Relaxed structures: R-3m RbDyO2(0001) on Fd-3m Si(111)

4 cells of RbDyO2(0001) on 3 of Si(111), with [11-20] along [1-21]; the film is strained by −4.1% and −4.1% in the plane and +2.0% along its normal. The learned potential PET-MAD placed the film on the substrate, for up to three pairs of terminations. DFT then relaxed up to 6 Å on each side of the interface, with the rest of the substrate held and the rest of the film rigid, and the same atoms of each slab alone.

The interface (12 Dy, 3 H, 24 O, 12 Rb and 48 Si atoms), relaxed in r2SCAN+rVV10:
99
Lattice="0 6.6516 0 -5.7604 -3.3258 0 0 0 60.48" pbc="T T F"
H -3.829 0.006 6.848
H -5.749 3.332 6.848
H -1.909 3.332 6.848
Si -3.832 0.004 8.342
Si -5.752 3.33 8.342
Si -1.911 3.33 8.342
Si -5.753 1.111 9.098
Si -1.913 1.111 9.098
Si -3.833 4.437 9.098
Si -5.751 1.112 11.447
Si -1.911 1.112 11.447
Si -3.831 4.438 11.447
Si -5.751 -1.106 12.227
Si -3.831 2.22 12.227
Si -1.911 5.546 12.227
Si -1.92 -1.109 14.574
Si -3.84 2.217 14.574
Si 0 2.217 14.574
Si -3.84 0 15.358
Si 0 0 15.358
Si -1.92 3.326 15.358
Si -3.84 0 17.709
Si 0 0 17.709
Si -1.92 3.326 17.709
Si -3.84 -2.217 18.493
Si -1.92 1.109 18.493
Si 0 4.434 18.493
Si -3.84 -2.217 20.845
Si -1.92 1.109 20.845
Si 0 4.434 20.845
Si -1.92 -1.109 21.629
Si -3.84 2.217 21.629
Si 0 2.217 21.629
Si -1.92 -1.109 23.98
Si -3.84 2.217 23.98
Si 0 2.217 23.98
Si -3.84 0 24.764
Si 0 0 24.764
Si -1.92 3.326 24.764
Si -3.845 -0.008 27.13
Si -0.007 0.004 27.128
Si -1.919 3.327 27.128
Si -1.926 1.109 27.914
Si -3.843 4.429 27.919
Si -0.003 4.435 27.912
Si -5.646 1.186 30.303
Si -2.04 1.176 30.304
Si -3.836 4.302 30.31
Si -5.759 -1.103 30.637
Si -1.922 -1.104 30.701
Si -3.839 2.217 31.442
Rb -0.654 0.483 34.078
Rb -0.794 3.812 34.081
O -5.455 -1.177 36.02
O -5.458 2.15 36.03
O -2.436 0.484 36.119
O -2.453 3.814 36.136
Dy -4.414 0.487 37.117
Dy -4.419 3.812 37.143
Dy -1.547 2.149 37.295
Dy -1.547 5.477 37.299
O -3.506 -1.173 38.41
O -3.504 2.147 38.408
O -0.549 0.489 38.475
O -0.542 3.812 38.466
Rb -5.383 -1.176 40.53
Rb -2.502 0.487 40.53
Rb -5.383 2.15 40.53
Rb -2.502 3.812 40.53
O -4.422 0.488 42.639
O -1.542 2.151 42.639
O -4.422 3.814 42.639
O -1.542 5.476 42.639
Dy -3.462 -1.176 43.833
Dy -0.582 0.487 43.833
Dy -3.462 2.15 43.833
Dy -0.582 3.813 43.833
O -5.383 -1.176 45.027
O -2.502 0.487 45.027
O -5.383 2.15 45.027
O -2.502 3.813 45.027
Rb -4.423 0.487 47.135
Rb -1.542 2.15 47.135
Rb -4.423 3.812 47.135
Rb -1.542 5.475 47.135
O -3.43 -1.177 49.244
O -0.616 0.487 49.197
O -3.43 2.149 49.244
O -0.616 3.812 49.197
Dy -5.375 -1.177 50.367
Dy -5.375 2.149 50.367
Dy -2.513 0.486 50.51
Dy -2.513 3.812 50.51
O -4.475 0.487 51.556
O -1.482 2.149 51.647
O -4.475 3.813 51.556
O -1.482 5.475 51.647
Rb -0.465 0.486 53.512
Rb -0.465 3.812 53.512

The strained slab of R-3m RbDyO2(0001) alone (12 Dy, 24 O and 12 Rb atoms), relaxed in r2SCAN+rVV10:
48
Lattice="0 6.6516 0 -5.7604 -3.3258 0 0 0 33.6" pbc="T T F"
Rb -0.721 0.486 7.178
Rb -0.721 3.812 7.178
O -5.455 -1.175 8.957
O -5.455 2.151 8.957
O -2.446 0.488 9.068
O -2.446 3.814 9.068
Dy -4.41 0.488 10.114
Dy -4.41 3.814 10.114
Dy -1.55 2.151 10.279
Dy -1.55 5.477 10.279
O -3.505 -1.175 11.364
O -0.544 0.488 11.421
O -3.505 2.151 11.364
O -0.544 3.814 11.421
Rb -5.383 -1.175 13.498
Rb -2.503 0.487 13.498
Rb -5.383 2.15 13.498
Rb -2.503 3.813 13.498
O -4.423 0.489 15.607
O -1.543 2.151 15.607
O -4.423 3.814 15.607
O -1.543 5.477 15.607
Dy -3.463 -1.175 16.8
Dy -0.582 0.488 16.8
Dy -3.463 2.151 16.8
Dy -0.582 3.814 16.8
O -5.383 -1.175 17.995
O -2.503 0.488 17.995
O -5.383 2.151 17.995
O -2.503 3.814 17.995
Rb -4.423 0.487 20.103
Rb -1.543 2.15 20.103
Rb -4.423 3.813 20.103
Rb -1.543 5.476 20.103
O -3.43 -1.176 22.212
O -0.616 0.487 22.165
O -3.43 2.15 22.212
O -0.616 3.813 22.165
Dy -5.376 -1.176 23.335
Dy -5.376 2.149 23.335
Dy -2.514 0.487 23.477
Dy -2.514 3.813 23.477
O -4.475 0.487 24.524
O -4.475 3.813 24.524
O -1.482 2.15 24.615
O -1.482 5.476 24.615
Rb -0.466 0.487 26.48
Rb -0.466 3.813 26.48
